Relaxed structures: P-3m1 HfS2(0001) on I41/amd TiO2(101)

5 cells of HfS2(0001) on 3 of TiO2(101), with [11-20] along [010]; the film is strained by +4.3% and −2.3% in the plane and −0.3% along its normal. The learned potential PET-MAD placed the film on the substrate, for up to three pairs of terminations. DFT then relaxed up to 6 Å on each side of the interface, with the rest of the substrate held and the rest of the film rigid, and the same atoms of each slab alone.

The strained slab of P-3m1 HfS2(0001) alone (20 Hf and 40 S atoms), relaxed in r2SCAN+rVV10:
60
Lattice="3.7853 0 0 -1.8927 15.3624 0 0 0 33.6" pbc="T T F"
S 1.933 1.92 6.598
S 0.04 4.993 6.602
S 1.933 8.064 6.603
S 0.04 11.136 6.602
S 1.933 14.207 6.6
Hf 0.042 0.924 8.018
Hf 1.931 3.997 8.02
Hf 0.042 7.07 8.023
Hf 1.931 10.142 8.022
Hf 0.041 13.215 8.021
S 0.041 3.007 9.436
S 1.933 6.081 9.439
S 0.04 9.153 9.44
S 1.934 12.227 9.438
S 0.041 15.299 9.436
S 1.938 2.076 12.44
S 0.046 5.149 12.44
S 1.938 8.221 12.44
S 0.046 11.293 12.44
S 1.938 14.366 12.44
Hf 0.048 1.084 13.861
Hf 1.941 4.157 13.861
Hf 0.048 7.229 13.861
Hf 1.941 10.302 13.861
Hf 0.048 13.374 13.861
S 1.939 0.089 15.281
S 0.047 3.161 15.281
S 1.939 6.234 15.281
S 0.047 9.306 15.281
S 1.939 12.379 15.281
S 1.938 2.076 18.31
S 0.046 5.149 18.31
S 1.938 8.221 18.31
S 0.046 11.293 18.31
S 1.938 14.366 18.31
Hf 0.048 1.084 19.73
Hf 1.941 4.157 19.73
Hf 0.048 7.229 19.73
Hf 1.941 10.302 19.73
Hf 0.048 13.374 19.73
S 1.939 0.089 21.15
S 0.047 3.161 21.15
S 1.939 6.234 21.15
S 0.047 9.306 21.15
S 1.939 12.379 21.15
S 1.936 2.186 24.165
S 0.043 5.258 24.165
S 1.936 8.33 24.165
S 0.043 11.403 24.165
S 1.936 14.475 24.165
Hf 0.044 1.191 25.584
Hf 1.937 4.264 25.584
Hf 0.044 7.336 25.584
Hf 1.937 10.409 25.584
Hf 0.044 13.481 25.584
S 1.939 0.204 27.002
S 0.047 3.277 27.002
S 1.939 6.349 27.002
S 0.047 9.422 27.002
S 1.939 12.494 27.002
